Relaxed point defects in ZrAl4C4 (P-3m1)

Each is one defect in a periodic cell, named by the atoms that it adds and removes. Nearby atoms may have rearranged, and its site needn't be the most stable one. Unless it was free, the lattice is the bulk crystal's, which may come from another functional.

Se in place of one C atom (Al56C55SeZr14), relaxed in r2SCAN:
126
Lattice="-8.3507 -2.8928 0 1.6701 8.6784 0 5.0104 14.4639 -21.993" pbc="T T T"
C -3.336 11.569 -21.972
C -1.671 14.461 -21.964
C 1.669 14.464 -21.951
C 0 17.361 -21.971
C 3.339 17.359 -21.964
C 1.666 20.247 -21.971
C 5.013 20.25 -21.964
Zr 0.008 13.502 -20.591
Zr 3.334 13.506 -20.59
Zr -1.671 16.393 -20.591
Zr 1.668 16.385 -20.591
Zr 5.01 16.394 -20.59
Zr 0 19.286 -20.615
Zr 3.341 19.286 -20.591
C -1.67 12.536 -19.196
C 1.669 12.532 -19.202
C -0.002 15.43 -19.201
C 3.343 15.427 -19.202
C -1.671 18.321 -19.196
C 1.67 18.32 -19.196
C 5.011 18.32 -19.206
Al -3.334 11.568 -18.313
Al -0.007 11.567 -18.313
Al -1.669 14.46 -18.313
Al 1.67 14.464 -18.312
Al 0 17.363 -18.313
Al 3.337 17.358 -18.313
Al 5.013 20.251 -18.312
C -3.34 11.571 -16.381
C 0.001 11.571 -16.381
C 3.34 11.57 -16.382
C -1.67 14.465 -16.382
C 1.671 14.464 -16.383
C 0.001 17.357 -16.381
C 3.342 17.356 -16.383
Al -3.34 9.642 -16.075
Al 0.001 9.643 -16.076
Al -1.67 12.536 -16.076
Al 1.67 12.535 -16.074
Al 0 15.429 -16.075
Al 3.342 15.428 -16.075
Al 5.011 18.321 -16.074
Al -1.669 8.678 -14.253
Al -3.339 11.571 -14.253
Al 0 11.571 -14.252
Al 3.341 11.57 -14.25
Al -1.67 14.464 -14.251
Al 3.341 17.356 -14.251
Al 1.671 14.464 -14.25
C -5.01 6.749 -13.902
C -3.34 9.642 -13.903
C 0.001 9.642 -13.903
C -1.67 12.536 -13.902
C 1.671 12.535 -13.904
C 0.001 15.428 -13.903
C 3.341 15.428 -13.902
Al -5.01 6.746 -11.995
Al -1.669 6.75 -11.997
Al -3.34 9.642 -11.997
Al 0 9.643 -11.997
Al -1.673 12.537 -11.995
Al 1.67 12.535 -11.998
Al 3.344 15.43 -11.995
C -3.341 5.785 -10.998
C -1.67 8.678 -11.002
C 1.671 8.678 -10.998
C -3.34 11.572 -10.998
C 0 11.571 -11.002
C 3.341 11.571 -11.002
C 1.67 14.464 -11.003
Al -5.011 4.821 -10.004
Al -3.34 7.714 -10.021
Al 0 7.714 -10.021
Al -1.67 10.607 -10.021
Al 1.67 10.607 -10.021
Al 0 13.499 -10.021
Al 3.34 13.5 -10.021
C -5.011 4.821 -8.088
C -1.668 4.819 -8.111
C -3.341 7.719 -8.11
C -0.005 7.711 -8.11
C -1.666 10.604 -8.11
C 1.67 10.61 -8.111
C 3.337 13.499 -8.111
Al -5.01 2.888 -7.762
Al -3.337 5.788 -7.763
Al 0 5.785 -7.785
Al -5.011 8.678 -7.785
Al -1.67 8.678 -7.784
Al 1.665 8.68 -7.763
Al 0 11.571 -7.785
Al -6.699 1.919 -5.967
Al -1.654 4.81 -5.967
Al -3.345 7.736 -5.965
Al -0.017 7.699 -5.965
Al -1.65 10.6 -5.965
Al 1.671 10.627 -5.967
Al -5.011 4.821 -5.908
C -5.01 2.865 -5.644
C -1.67 2.894 -5.607
C -3.317 5.8 -5.644
C 0 5.785 -5.607
C -5.012 8.678 -5.607
C -1.671 8.678 -5.595
C 1.645 8.692 -5.643
Al -5.013 2.502 -3.768
Al -3 5.979 -3.768
Al 1.332 8.877 -3.768
Al -6.705 -0.041 -3.66
Al -1.694 2.934 -3.66
Al 0.048 5.785 -3.66
Al -1.671 8.679 -3.642
Se -5.011 4.821 -3.015
C -6.682 1.895 -2.755
C -3.336 1.911 -2.75
C -0.029 1.948 -2.754
C -1.64 4.837 -2.754
C -3.327 7.727 -2.75
C -0.019 7.719 -2.749
Zr -5.001 0.966 -1.301
Zr -1.674 0.956 -1.302
Zr 0 3.858 -1.346
Zr -1.676 6.758 -1.302
Zr -6.765 3.81 -1.24
Zr -3.257 3.809 -1.241
Zr -5.011 6.847 -1.24

Si in place of one C atom (Al56C55SiZr14), relaxed in r2SCAN:
126
Lattice="-8.3507 -2.8928 0 1.6701 8.6784 0 5.0104 14.4639 -21.993" pbc="T T T"
Zr 0 13.502 -20.64
Zr 3.341 13.502 -20.639
Zr -1.671 16.394 -20.64
Zr 1.669 16.395 -20.64
Zr 5.009 16.393 -20.638
Zr -0.002 19.288 -20.639
Zr 3.339 19.287 -20.639
C -1.67 12.533 -19.243
C 1.672 12.534 -19.24
C 0.001 15.426 -19.24
C 3.342 15.425 -19.243
C -1.669 18.32 -19.243
C 1.671 18.319 -19.24
C 5.012 18.318 -19.239
Al -0.003 11.573 -18.352
Al -1.669 14.458 -18.352
Al 1.674 14.465 -18.352
Al -0.003 17.357 -18.352
Al 3.341 17.351 -18.352
Al 5.015 20.25 -18.352
Al -3.34 11.57 -18.34
C -3.339 11.57 -16.403
C 0 11.571 -16.42
C 3.343 11.57 -16.42
C -1.669 14.464 -16.42
C 1.671 14.462 -16.42
C 0.003 17.355 -16.42
C 3.341 17.354 -16.42
Al -3.336 9.65 -16.088
Al 0.001 9.643 -16.123
Al -1.677 12.532 -16.088
Al 1.673 12.534 -16.123
Al 0.001 15.427 -16.121
Al 3.348 15.42 -16.088
Al 5.011 18.318 -16.123
Al -1.654 8.669 -14.292
Al 0.012 11.568 -14.299
Al 3.334 11.562 -14.299
Al -1.67 14.48 -14.292
Al 1.657 14.454 -14.292
Al 3.338 17.366 -14.299
Al -3.339 11.57 -14.154
C -5.015 6.746 -13.929
C -3.336 9.609 -13.941
C 0.001 9.648 -13.929
C 1.677 12.531 -13.929
C -1.642 12.553 -13.941
C 0.001 15.427 -13.913
C 3.312 15.441 -13.941
Al -1.67 6.75 -11.986
Al -5.033 6.756 -12.016
Al -3.332 9.422 -12.036
Al 0.017 9.659 -12.016
Al 1.676 12.512 -12.016
Al -1.482 12.652 -12.036
Al 3.145 15.532 -12.035
C -3.324 5.856 -10.994
C -1.618 8.629 -10.994
C 1.618 8.727 -10.999
C 3.324 11.501 -10.999
Si -3.34 11.571 -10.997
C 0.069 11.592 -10.999
C 1.601 14.443 -10.994
Al -5.018 5.042 -9.957
Al -3.318 7.708 -9.977
Al -0.017 7.698 -9.977
Al -1.475 10.503 -9.958
Al 1.67 10.607 -10.007
Al 3.153 13.383 -9.957
Al -0.006 13.523 -9.977
C -1.677 4.826 -8.064
C -5.015 4.855 -8.052
C -3.336 7.718 -8.064
C -0.001 7.709 -8.064
C -1.642 10.594 -8.052
C 1.669 10.608 -8.08
C 3.313 13.482 -8.052
Al -5.012 2.894 -7.839
Al -3.334 5.795 -7.694
Al -0.012 5.789 -7.694
Al -5.011 8.663 -7.701
Al -1.668 8.669 -7.694
Al 1.654 8.687 -7.701
Al 0.013 11.581 -7.701
Al -6.673 1.932 -5.905
Al -5.014 4.814 -5.905
Al -1.673 4.823 -5.87
Al -3.341 7.717 -5.87
Al -0.001 7.714 -5.87
Al -1.678 10.615 -5.905
Al 1.669 10.608 -5.872
C -5.012 2.894 -5.59
C -1.671 2.895 -5.573
C -3.343 5.786 -5.573
C 0 5.786 -5.573
C -5.011 8.679 -5.573
C -1.671 8.681 -5.573
C 1.667 8.68 -5.573
Al -5.011 2.894 -3.653
Al -6.682 0.005 -3.641
Al -1.674 2.891 -3.641
Al -3.345 5.785 -3.641
Al 0.003 5.784 -3.641
Al -1.67 8.684 -3.641
Al 1.673 8.678 -3.641
C -6.681 1.931 -2.75
C -3.342 1.931 -2.751
C -0.001 1.931 -2.753
C -5.012 4.823 -2.75
C -1.672 4.823 -2.753
C -3.342 7.717 -2.754
C -0.001 7.716 -2.753
Zr -5.009 0.964 -1.355
Zr -1.669 0.962 -1.353
Zr -6.679 3.854 -1.354
Zr -3.341 3.855 -1.354
Zr 0 3.855 -1.353
Zr -5.009 6.749 -1.353
Zr -1.669 6.748 -1.354
C -6.681 0 0
C -3.34 0 0
C 0 0 0
C -5.011 2.892 0
C -1.67 2.893 0
C -3.34 5.786 0
C 0 5.785 0

B in place of one C atom (Al56BC55Zr14), relaxed in r2SCAN:
126
Lattice="-8.3507 -2.8928 0 1.6701 8.6784 0 5.0104 14.4639 -21.993" pbc="T T T"
Zr -0.001 13.502 -20.635
Zr 3.34 13.501 -20.634
Zr -1.671 16.394 -20.634
Zr 1.669 16.394 -20.634
Zr 5.01 16.394 -20.634
Zr -0.001 19.287 -20.634
Zr 3.339 19.287 -20.634
C -1.669 12.533 -19.24
C 1.672 12.533 -19.238
C 0.001 15.426 -19.238
C 3.341 15.426 -19.24
C -1.669 18.319 -19.24
C 1.671 18.319 -19.238
C 5.011 18.318 -19.238
Al -3.34 11.57 -18.333
Al -0.001 11.571 -18.336
Al -1.67 14.461 -18.337
Al 1.672 14.464 -18.337
Al -0.001 17.357 -18.337
Al 3.34 17.354 -18.336
Al 5.013 20.249 -18.336
C -3.339 11.57 -16.397
C 0.001 11.571 -16.401
C 3.342 11.569 -16.401
C -1.67 14.462 -16.402
C 1.672 14.462 -16.402
C 0.001 17.356 -16.402
C 3.34 17.355 -16.401
Al -3.339 9.646 -16.063
Al 0 9.643 -16.077
Al -1.673 12.532 -16.063
Al 1.673 12.534 -16.077
Al 0.001 15.427 -16.076
Al 3.345 15.424 -16.063
Al 5.011 18.318 -16.077
Al -1.666 8.675 -14.244
Al -3.34 11.57 -14.186
Al 0.005 11.572 -14.245
Al 3.341 11.565 -14.244
Al -1.669 14.467 -14.244
Al 1.667 14.46 -14.244
Al 3.337 17.358 -14.244
C -5.013 6.745 -13.905
C -3.338 9.627 -13.913
C -0.001 9.646 -13.905
C -1.658 12.543 -13.913
C 1.676 12.533 -13.904
C 0.001 15.427 -13.908
C 3.328 15.433 -13.912
Al -1.67 6.749 -11.979
Al -5.018 6.751 -11.977
Al -3.336 9.629 -11.976
Al 0.006 9.648 -11.977
Al -1.661 12.545 -11.975
Al 1.672 12.528 -11.977
Al 3.326 15.431 -11.975
C -3.331 5.823 -10.997
C -1.643 8.652 -10.997
C 1.643 8.705 -10.996
C 3.331 11.534 -10.996
B -3.34 11.571 -10.997
C 0.037 11.582 -10.996
C 1.633 14.453 -10.997
Al -5.015 4.835 -10.018
Al -3.333 7.713 -10.016
Al -0.006 7.709 -10.016
Al -1.656 10.604 -10.018
Al 1.67 10.607 -10.014
Al -0.002 13.507 -10.016
Al 3.331 13.49 -10.018
C -5.012 4.837 -8.08
C -1.676 4.823 -8.089
C -3.338 7.719 -8.088
C 0.001 7.711 -8.088
C -1.658 10.602 -8.081
C 1.67 10.608 -8.085
C 3.328 13.492 -8.08
Al -5.011 2.894 -7.807
Al -3.341 5.792 -7.749
Al -0.005 5.784 -7.748
Al -5.011 8.675 -7.749
Al -1.667 8.677 -7.749
Al 1.666 8.682 -7.749
Al 0.003 11.575 -7.749
Al -6.678 1.932 -5.93
Al -5.012 4.818 -5.93
Al -1.673 4.823 -5.916
Al -3.34 7.717 -5.916
Al 0 7.714 -5.916
Al -1.675 10.611 -5.93
Al 1.669 10.608 -5.917
C -5.011 2.894 -5.596
C -1.672 2.895 -5.591
C -3.342 5.788 -5.592
C -0.001 5.786 -5.592
C -5.011 8.68 -5.591
C -1.67 8.68 -5.592
C 1.669 8.679 -5.591
Al -6.681 0.003 -3.656
Al -5.011 2.894 -3.66
Al -1.672 2.893 -3.656
Al -3.343 5.786 -3.657
Al 0.001 5.785 -3.657
Al -1.67 8.681 -3.657
Al 1.671 8.678 -3.656
C -6.681 1.931 -2.753
C -3.341 1.931 -2.754
C -0.001 1.931 -2.755
C -5.011 4.823 -2.753
C -1.672 4.823 -2.755
C -3.341 7.717 -2.755
C -0.001 7.716 -2.755
Zr -5.01 0.963 -1.359
Zr -1.669 0.962 -1.359
Zr -6.68 3.855 -1.359
Zr -3.34 3.855 -1.359
Zr 0.001 3.855 -1.358
Zr -5.01 6.748 -1.359
Zr -1.669 6.748 -1.359
C -6.681 0 0
C -3.34 0 0
C 0 0 0
C -5.011 2.892 0
C -1.67 2.893 0
C -3.34 5.786 0
C 0 5.785 0
